Relaxed structures: P-3m1 Ta2C(0001) on P-6m2 LiPd(0001)

7 cells of Ta2C(0001) on 9 of LiPd(0001), with [41-50] along [11-20]; the film is strained by +0.9% and +0.9% in the plane and −0.5% along its normal. The learned potential PET-MAD placed the film on the substrate, for up to three pairs of terminations. DFT then relaxed up to 6 Å on each side of the interface, with the rest of the substrate held and the rest of the film rigid, and the same atoms of each slab alone.

The strained slab of P-3m1 Ta2C(0001) alone (21 C and 42 Ta atoms), relaxed in r2SCAN+rVV10:
63
Lattice="8.2807 0 0 -4.1403 7.1713 0 0 0 25.6" pbc="T T F"
Ta 6.999 0.396 6.664
Ta 1.676 1.42 6.664
Ta 4.634 2.445 6.664
Ta -0.69 3.469 6.664
Ta 2.268 4.494 6.664
Ta -3.056 5.518 6.664
Ta -0.098 6.543 6.664
C 0.494 0.042 7.87
C 3.452 1.067 7.87
C 6.409 2.091 7.87
C 1.086 3.116 7.87
C 4.043 4.14 7.87
C -1.28 5.165 7.87
C 1.677 6.189 7.87
Ta 5.23 0.718 9.107
Ta -0.093 1.743 9.107
Ta 2.865 2.767 9.107
Ta 5.822 3.792 9.107
Ta 0.499 4.816 9.107
Ta 3.456 5.841 9.107
Ta -1.867 6.865 9.107
Ta 6.994 0.393 11.559
Ta 1.671 1.417 11.559
Ta 4.628 2.442 11.559
Ta -0.695 3.466 11.559
Ta 2.263 4.491 11.559
Ta -3.061 5.515 11.559
Ta -0.103 6.54 11.559
C 0.488 0.052 12.801
C 3.446 1.077 12.801
C 6.403 2.102 12.801
C 1.08 3.126 12.801
C 4.037 4.15 12.801
C -1.286 5.175 12.801
C 1.671 6.199 12.801
Ta 5.221 0.736 14.042
Ta -0.102 1.76 14.042
Ta 2.856 2.784 14.042
Ta 5.813 3.809 14.042
Ta 0.49 4.833 14.042
Ta 3.447 5.858 14.042
Ta -1.876 6.882 14.042
Ta 6.993 0.398 16.456
Ta 1.67 1.423 16.456
Ta 4.627 2.447 16.456
Ta -0.696 3.471 16.456
Ta 2.262 4.496 16.456
Ta -3.062 5.52 16.456
Ta -0.104 6.545 16.456
C 0.488 0.057 17.682
C 3.445 1.081 17.682
C 6.402 2.106 17.682
C 1.079 3.13 17.682
C 4.036 4.155 17.682
C -1.287 5.179 17.682
C 1.671 6.204 17.682
Ta 5.22 0.737 18.931
Ta -0.103 1.761 18.931
Ta 2.854 2.786 18.931
Ta 5.812 3.81 18.931
Ta 0.488 4.835 18.931
Ta 3.446 5.859 18.931
Ta -1.877 6.884 18.931
